Relaxed structures: amorphous P5Se51S44

A learned potential made each cell by melting and quenching, and DFT then relaxed it at 0 K.

A cell of the glass, with its volume free (P4S43Se50), relaxed in r2SCAN+rVV10:
97
Lattice="14.1023 0 0 0 14.1023 0 0 0 14.1023" pbc="T T T"
S 4.621 11.814 0.13
S 0.761 14.003 0.098
S 13.413 3.165 0.329
Se 1.259 10.13 0.5
Se 5.393 7.997 0.696
Se 1.752 1.691 0.841
Se 3.739 4.68 0.936
S 7.956 11.204 0.931
Se 7.804 1.982 1.147
Se 5.842 5.734 1.095
S 3.744 0.631 1.329
Se 10.9 7.031 1.321
S 13.933 4.848 1.376
Se 6.169 12.294 1.661
S 8.996 6.063 1.908
Se 11.576 13.972 1.93
Se 12.29 5.591 2.626
S 3.029 4.6 2.997
S 2.219 6.5 3.238
S 13.087 13.063 3.223
S 10.803 1.483 3.284
Se 12.72 9.56 3.381
S 2.542 12.018 3.443
S 7.477 8.775 3.59
P 8.206 6.826 3.732
S 5.443 2.217 3.814
Se 9.284 10.097 3.85
S 7.994 0.168 4.453
Se 12.065 11.539 4.484
S 2.309 13.767 4.451
S 0.234 8.791 4.614
S 10.06 7.1 4.819
Se 3.65 10.632 4.77
S 9.964 0.535 4.87
Se 13.764 3.168 4.855
S 4.789 7.737 4.962
P 6.85 1.884 5.083
S 2.861 7.135 5.072
Se 5.725 11.775 5.078
S 8.279 3.435 5.294
Se 13.537 6.933 5.6
S 9.871 8.957 5.646
Se 0.776 13.423 6.013
Se 1.425 4.139 6.089
Se 5.659 5.894 6.194
S 12.067 3.289 6.266
Se 2.932 2.44 6.549
Se 6.144 1.455 7.221
S 12.062 1.536 7.285
S 7.25 6.577 7.306
Se 10.05 12.3 7.327
S 8.664 3.413 7.365
Se 5.906 11.933 7.364
Se 6.638 9.598 7.531
S 13.727 7.179 7.771
S 8.297 1.489 7.851
Se 2.138 13.327 7.912
Se 3.754 6.083 8.087
Se 13.867 10.572 8.407
Se 2.058 1.493 8.543
Se 11.809 8.025 8.493
Se 10.494 6.168 9.093
Se 3.24 9.818 9.182
P 9.842 11.699 9.297
Se 12.73 1.962 9.379
S 13.131 12.445 9.35
S 7.378 9.488 9.561
Se 5.097 6.748 9.722
S 9.435 9.672 9.696
Se 4.264 3.216 10.12
Se 1.067 9.579 10.082
S 8.291 12.83 10.282
Se 10.816 1.167 10.467
Se 5.996 4.649 10.649
S 11.596 11.887 10.562
S 4.161 13.069 10.62
Se 9.282 2.87 10.933
Se 4.425 10.911 10.865
Se 10.743 6.333 11.466
S 7.779 11.762 11.89
S 3.089 3.079 11.996
Se 1.516 4.67 12.022
Se 13.524 3.672 12.229
Se 2.278 13.532 12.348
Se 8.647 6.321 12.406
Se 5.801 0.668 12.507
Se 12.497 9.288 12.469
S 6.082 8.361 12.72
S 8.094 8.5 12.763
S 10.024 3.403 12.992
S 1.435 8.394 13.351
Se 13.503 7.472 13.602
S 6.292 2.442 13.741
Se 9.093 12.439 13.654
P 4.094 13.767 13.654
Se 13.228 11.048 13.827
S 9.663 1.707 14.021

A cell of the glass, with its volume free (P6S44Se51), relaxed in r2SCAN+rVV10:
101
Lattice="14.4214 0 0 0 14.4214 0 0 0 14.4214" pbc="T T T"
P 3.652 3.502 0.08
Se 7.01 12.261 0.245
Se 11.482 4.401 0.453
S 0.328 7.994 0.757
Se 13.426 0.124 1.294
Se 9.765 5.895 1.26
Se 9.492 9.771 1.319
S 4.544 13.876 1.259
Se 12.702 7.437 1.428
Se 5.199 8.744 1.454
S 3.253 2.434 1.638
S 5.192 11.989 1.6
S 7.169 1.673 1.804
S 9.195 2.037 2.04
S 10.178 0.259 2.079
S 3.304 7.893 2.116
Se 7.038 7.392 2.3
S 13.939 3.906 2.554
Se 12.205 9.224 2.851
S 8.332 8.953 3.062
Se 0.623 5.588 3.412
S 1.177 10.473 3.393
Se 2.193 12.388 3.419
Se 12.441 2.99 3.884
Se 2.507 8.768 3.994
Se 2.697 4.683 4.231
S 10.954 4.694 4.196
S 6.44 14.24 4.25
Se 10.773 14.343 4.225
Se 6.879 12.068 4.339
S 10.253 12.248 4.664
S 7.958 3.126 5.035
Se 12.379 8.247 5.032
Se 3.278 0.757 5.306
Se 6.31 4.475 5.526
Se 5.606 8.599 5.679
Se 2.026 13.267 5.695
S 8.549 12.132 5.791
S 5.378 0.31 5.911
Se 9.869 3.882 5.916
Se 10.521 9.227 5.968
S 3.004 5.747 6.102
S 9.086 7.439 6.053
Se 4.593 10.539 6.483
Se 13.23 4.263 6.692
Se 14.331 11.03 6.896
Se 7.411 8.036 7.244
S 1.268 9.289 7.247
Se 5.542 3.248 7.444
Se 13.963 2.195 7.643
Se 2.193 4.407 7.7
S 12.508 7.326 7.926
S 3.065 9.884 8.009
S 8.462 1.146 8.278
P 13.421 5.679 8.424
Se 4.103 12.996 8.935
S 1.064 5.818 8.986
Se 13.623 11.768 8.995
Se 4.892 4.597 9.208
Se 12.339 1.807 9.253
S 9.034 12.546 9.33
S 5.194 7.769 9.53
Se 5.016 0.622 9.612
Se 0.542 13.597 9.629
P 8.501 0.089 9.879
S 12.259 5.066 10.071
S 5.571 9.601 10.307
S 6.818 4.836 10.437
S 8.559 7.75 10.43
Se 14.288 8.324 10.507
Se 2.469 12.639 10.571
P 6.839 6.896 10.697
S 12.998 3.281 10.789
S 8.825 11.341 11.011
Se 6.589 14.412 11.203
S 9.834 0.896 11.306
S 2.429 4.074 11.381
Se 2.016 8.332 11.512
S 10.612 11.113 11.843
Se 9.594 5.279 12.104
S 13.088 8.009 12.338
Se 13.633 0.558 12.5
Se 3.226 2.357 12.515
Se 5.009 9.327 12.459
Se 5.893 7.122 12.751
S 1.416 10.056 12.764
Se 1.022 4.778 12.918
S 9.26 14.184 12.967
S 10.031 3.588 13.433
Se 10.818 12.794 13.466
Se 3.686 13.687 13.639
Se 9.592 7.12 13.727
P 14.093 9.345 13.696
S 1.603 13.08 14.1
S 12.456 1.494 14.199
Se 6.657 2.244 14.154
Se 7.75 10.128 14.192
P 0.755 0.578 14.254
S 5.67 4.207 14.349
S 2.651 5.374 14.295
S 13.141 10.897 14.374

A cell of the glass, with its volume free (P4S44Se51), relaxed in r2SCAN+rVV10:
99
Lattice="14.2276 0 0 0 14.2276 0 0 0 14.2276" pbc="T T T"
Se 9.216 5.18 0.114
P 0.41 8.347 0.45
Se 5.17 12.139 0.621
S 2.208 9.358 0.889
Se 2.759 0.398 1.015
Se 6.532 7.207 1.134
Se 6.484 1.839 1.333
S 1.676 11.249 1.523
S 5.695 9.099 1.93
Se 13.352 2.622 2.024
S 2.543 4.707 2.132
S 10.717 0.346 2.203
Se 8.375 2.984 2.321
S 13.564 8.118 2.258
Se 9.463 8.676 2.351
Se 13.102 4.883 2.535
S 8.215 6.906 2.569
Se 9.163 13.082 2.62
S 13.023 10.049 2.736
Se 12.593 13.504 2.692
Se 4.327 4.685 3.142
Se 10.975 4.984 3.529
Se 4.275 8.737 3.546
Se 0.689 10.948 3.47
Se 8.312 9.966 3.969
Se 5.043 12.68 3.964
S 2.305 1.96 4.123
Se 7.535 4.102 4.198
Se 4.353 2.556 4.444
S 13.265 0.187 4.58
Se 6.601 0.175 4.737
S 8.514 13.36 4.743
S 10.244 2.129 5.23
Se 0.971 3.349 5.226
S 5.695 8.256 5.255
S 3.369 12.983 5.327
S 9.91 10.483 5.375
S 11.244 3.88 5.456
S 12.069 8.164 5.786
Se 8.186 2.635 5.973
Se 3.235 5.771 6.019
Se 12.029 13.568 6.202
S 8.826 7.351 6.42
S 12.672 11.483 6.403
P 10.185 8.708 6.493
Se 4.109 7.876 6.678
S 1.617 10.277 6.873
Se 0.345 6.238 7.036
Se 3.438 11.497 7.013
Se 0.175 2.217 7.141
S 4.332 4.334 7.319
Se 6.375 4.873 7.279
Se 12.269 6.486 7.284
S 6.546 12.731 7.775
Se 14.196 11.259 7.988
S 9.081 0.774 8.287
S 10.675 9.38 8.511
Se 1.304 7.507 8.774
S 9.455 10.939 8.784
P 7.418 0.032 8.925
Se 1.514 2.579 9.021
S 8.993 4.236 9.038
Se 5.866 1.752 9.126
Se 11.195 3.909 9.214
S 3.44 13.762 9.269
Se 7.537 9.899 9.456
P 6.191 11.692 9.649
S 12.668 0.798 9.7
Se 8.572 6.151 9.994
S 11.527 13.37 10.043
S 2.096 5.887 10.128
Se 4.932 8.366 10.238
Se 0.561 4.354 10.294
S 4.435 0.931 10.539
Se 1.991 12.817 10.567
S 11.919 2.408 10.721
S 7.381 13.181 10.709
Se 12.566 7.113 11.069
Se 2.91 9.03 11.249
S 6.805 5.691 11.427
Se 13.875 9.232 11.535
S 6.254 7.523 11.935
S 12.248 12.626 11.86
Se 3.032 11.269 12.041
Se 8.015 2.462 12.226
Se 9.705 10.888 12.557
S 9.768 3.643 12.818
Se 0.574 1.823 12.944
S 11.963 6.571 13.025
Se 6.107 10.993 13.018
S 10.767 12.842 13.198
Se 9.812 7.229 13.304
S 13.303 9.631 13.565
S 0.978 6.668 13.949
S 8.114 10.478 13.934
S 1.068 14.128 13.915
Se 7.897 0.883 13.988
Se 12.759 2.307 14.004
S 4.568 14.187 14.094

A cell of the glass, with its volume free (P6S44Se51), relaxed in r2SCAN+rVV10:
101
Lattice="14.3466 0 0 0 14.3466 0 0 0 14.3466" pbc="T T T"
Se 3.529 5.547 0.018
Se 13.214 12.992 0.227
Se 5.61 1.224 0.289
Se 2.672 3.374 0.393
S 5.692 5.118 0.437
Se 11.678 8.019 0.62
Se 13.179 4.54 0.709
S 9.262 12.107 0.67
Se 9.701 3.076 0.832
Se 4.799 13.508 1.123
P 10.988 4.906 1.189
S 7.441 11.334 1.163
Se 4.682 8.573 1.657
Se 9.59 14.04 1.733
S 13.229 10.287 1.781
Se 13.582 2.848 2.267
Se 1.615 13.695 2.302
Se 13.544 13.822 2.389
Se 0.915 7.682 2.648
S 0.744 9.835 2.566
S 3.972 10.443 2.912
S 10.627 5.421 3.016
S 5.886 7.577 3.106
S 4.478 4.387 3.448
Se 11.95 10.968 3.45
Se 5.804 1.188 3.535
S 9.223 8.745 3.545
Se 9.023 13.051 3.844
Se 6.46 3.373 3.914
S 11.122 9.02 4.177
P 13.474 3.938 4.284
S 2.134 13.07 4.346
S 0.99 4.959 4.403
Se 4.612 6.295 4.468
Se 9.566 2.336 4.574
S 4.633 10.118 4.739
Se 0.344 6.996 4.91
Se 6.687 11.048 4.884
P 9.771 0.356 5.165
Se 14.284 2.034 5.339
S 2.848 0.327 5.406
Se 8.064 9.262 5.406
Se 5.051 0.127 5.507
S 11.795 14.079 5.462
S 12.599 1.287 6.536
S 13.298 9.736 6.548
Se 11.225 4.999 6.805
Se 9.765 6.803 6.854
S 8.705 14.176 6.923
S 5.031 3.536 7.001
Se 2.155 10.77 7.131
Se 9.531 12.154 7.322
Se 6.767 4.875 7.361
Se 2.482 5.729 7.369
S 0.028 11.21 7.436
S 5.543 12.082 7.753
Se 3.873 7.612 7.872
Se 12.943 8.205 8.154
S 3.603 4.086 8.347
Se 10.669 8.247 8.548
Se 11.498 12.769 8.455
S 9.251 2.814 8.595
S 10.913 3.992 8.752
S 4.216 13.266 8.778
Se 1.25 0.431 8.939
Se 2.64 9.265 8.925
Se 6.091 10.302 8.943
S 7.675 3.974 9.178
Se 5.342 0.63 9.547
Se 14.089 2.123 9.591
S 8.013 10.84 10.027
S 0.751 13.168 10.34
Se 6.607 7.351 10.361
S 11.133 12.618 10.648
Se 1.076 6.394 10.738
S 2.095 4.522 11.135
S 12.521 11.315 11.357
S 5.961 14.043 11.514
Se 0.594 2.957 11.605
Se 11.58 9.334 11.645
S 7.952 14.16 11.621
S 5.061 6.489 11.7
P 8.107 8.359 11.871
S 3.307 11.46 11.928
S 11.341 3.415 12.011
S 7.539 10.428 11.966
Se 2.214 13.378 12.014
Se 7.969 2.08 12.183
S 8.103 4.937 12.408
P 10.075 2.384 13.024
Se 0.593 7.058 13.015
Se 0.525 9.369 13.004
P 6.577 5.924 13.088
S 10.586 0.35 13.206
Se 12.821 0.55 13.271
Se 3.872 2.006 13.272
S 7.219 7.829 13.731
S 10.697 9.483 13.711
Se 2.601 10.314 13.669
S 10.544 6.256 14.028
S 5.923 12.013 14.289

A cell of the glass, with its volume free (P4S44Se51), relaxed in r2SCAN+rVV10:
99
Lattice="14.2608 0 0 0 14.2608 0 0 0 14.2608" pbc="T T T"
Se 11.944 8.172 0.038
S 9.293 13.545 0.723
Se 9.777 1.458 0.933
Se 6.687 7.052 0.895
S 7.302 4.946 1.078
Se 11.076 10.121 1.075
Se 4.383 9.954 1.258
Se 0.932 14.21 1.421
Se 9.443 4.902 1.61
Se 1.685 6.912 1.614
S 7.527 13.21 1.621
Se 2.975 2.467 1.983
Se 5.199 1.57 2.195
Se 12.597 5.308 2.415
S 14.031 12.604 2.378
Se 13.04 3.026 2.545
S 12.179 13.36 2.764
S 8.182 9.666 2.917
Se 4.851 11.698 2.892
S 10.222 9.509 3.012
Se 7.191 7.721 3.128
S 1.768 1.128 3.178
S 2.68 7.96 3.236
S 6.169 2.981 3.493
Se 8.472 12.934 3.703
Se 9.304 4.383 3.912
S 14.079 5.83 4.076
Se 4.271 6.564 4.127
S 3.182 4.76 4.559
S 10.411 6.23 4.64
S 12.625 2.503 4.669
Se 13.744 7.873 4.733
S 4.901 10.453 4.753
S 11.023 1.248 4.949
P 12.032 13.632 4.893
S 7.056 13.343 5.33
S 4.111 0.754 5.398
Se 5.77 2.33 5.723
S 1.469 10.664 5.681
Se 14.15 14.044 5.681
Se 10.946 12.152 5.889
S 7.522 0.896 6.087
P 6.62 5.654 6.073
Se 3.592 11.377 6.192
S 7.855 7.482 6.33
Se 1.223 2.851 6.366
S 9.708 6.656 6.484
Se 2.1 4.97 6.558
S 7.754 4.079 6.724
Se 12.725 8.007 6.861
Se 0.274 12.024 6.862
Se 2.914 1.346 7.144
Se 4.387 7.949 7.383
Se 5.301 5.831 7.92
Se 0.328 7.819 8.289
S 9.476 14.171 8.579
S 5.111 9.153 9.078
S 4.267 13.505 9.188
S 8.832 1.738 9.264
Se 14.165 5.743 9.287
S 6.793 1.45 9.477
S 6.038 12.473 9.462
Se 12.095 12.094 9.618
S 3.161 3.676 9.667
Se 2.061 10.961 9.701
S 13.485 13.788 9.71
Se 10.493 5.727 10.119
S 8.364 5.093 10.174
S 8.817 11.31 10.231
Se 12.37 1.293 10.367
Se 1.601 2.459 10.449
Se 2.918 5.781 10.465
Se 3.453 9.255 10.527
S 2.928 12.815 10.553
P 9.208 13.389 10.559
P 6.993 13.937 10.688
Se 10.187 7.809 11.152
S 13.689 6.476 11.42
Se 4.964 5.752 11.621
Se 12.336 10.781 11.655
S 8.011 4.882 12.191
Se 8.861 10.71 12.402
S 7.718 2.894 12.54
S 6.354 14.001 12.51
Se 13.175 1.562 12.645
S 2.358 1.913 12.606
Se 4.426 2.431 12.701
S 0.161 5.122 12.688
Se 6.802 9.652 12.669
Se 9.704 2.013 12.929
S 0.553 12.626 12.902
Se 1.22 9.213 13.024
Se 12.652 3.757 13.138
S 12.786 12.308 13.143
S 10.237 7.215 13.311
S 4.422 4.581 13.402
Se 5.025 10.979 13.53
Se 2.737 7.68 13.859
Se 1.737 11.3 14.203

A cell of the glass, with its volume free (P6S44Se51), relaxed in r2SCAN+rVV10:
101
Lattice="14.2206 0 0 0 14.2206 0 0 0 14.2206" pbc="T T T"
S 10.65 1.419 0.163
S 7.355 4.177 0.439
Se 4.36 13.937 0.448
Se 13.705 11.876 0.954
Se 12.031 7.294 1.145
Se 9.603 13.984 1.206
Se 5.27 10.315 1.317
Se 1.043 4.251 1.45
Se 4.731 5.818 1.681
Se 6.738 12.115 1.721
S 10.365 6.039 1.85
S 14.158 2.497 1.967
Se 10.771 10.432 2.064
Se 8.196 3.179 2.251
Se 2.772 6.945 2.392
Se 1.427 0.864 2.472
Se 0.6 10.635 2.598
Se 6.565 6.85 2.668
S 12.121 8.823 2.715
Se 6.786 1.448 2.766
Se 11.419 4.347 2.809
S 8.851 9.591 2.901
S 2.446 11.796 3.148
Se 10.968 13.604 3.14
Se 4.04 10.311 3.312
Se 1.574 5.338 3.563
Se 7.838 11.363 3.673
S 10.904 1.4 4.025
Se 0.14 14.113 4.173
S 5.222 2.23 4.271
S 7.227 5.688 4.433
Se 4.395 0.305 4.713
Se 12.465 5.321 4.657
Se 11.663 10.555 5.367
Se 9.506 1.536 5.723
S 6.368 8.794 5.671
S 6.265 13.771 5.859
S 2.008 7.552 5.975
S 0.872 10.54 6.016
Se 11.953 12.656 5.965
P 6.673 6.937 6.055
S 0.907 0.418 6.178
Se 9.344 10.064 6.225
S 11.057 5.035 6.347
P 10.025 6.922 6.408
S 0.333 2.332 6.609
Se 2.206 3.522 6.563
S 5.895 11.994 6.705
S 0.229 7.352 6.787
S 13.802 9.571 7.043
Se 4.93 5.863 7.183
Se 11.097 1.885 7.439
S 8.205 6.362 7.405
Se 3.565 7.657 7.671
S 9.298 11.572 7.739
Se 2.852 11.374 7.803
Se 7.031 2.514 7.875
Se 11.199 7.34 8.351
S 7.52 0.285 8.676
Se 5.004 12.216 8.721
Se 2.858 3.567 8.816
Se 11.096 0.094 8.946
S 3.818 1.596 9.151
Se 10.82 10.801 9.213
S 1.446 11.829 9.424
S 0.949 13.802 9.427
S 10.04 8.783 9.55
Se 7.19 3.763 9.73
S 14.085 5.518 9.778
S 9.459 3.952 9.91
Se 6.168 9.266 9.988
S 0.813 7.183 10.509
S 6.905 7.257 10.535
S 7.956 0.372 10.594
Se 2.512 0.62 10.618
S 13.086 2.644 10.738
Se 13.562 8.821 10.654
P 10.09 0.942 10.819
S 7.681 10.695 10.78
P 14.066 4.324 11.536
S 2.982 9.88 11.663
S 11.244 6.091 11.911
S 10.664 13.422 11.91
Se 9.592 4.591 12.041
S 4.16 11.453 12.073
Se 4.015 6.61 12.227
Se 13.622 1.187 12.388
S 1.533 4.035 12.416
S 6.211 6.82 12.421
S 5.235 2.561 12.47
S 11.218 10.107 12.785
S 12.804 5.274 12.944
P 13.028 9.067 12.927
Se 7.863 10.419 12.955
Se 14.175 11.051 12.998
S 3.162 8.425 13.143
Se 7.33 2.525 13.186
Se 9.445 8.718 13.166
P 11.93 0.084 13.359
Se 2.816 12.609 13.539
Se 3.947 1.971 14.145
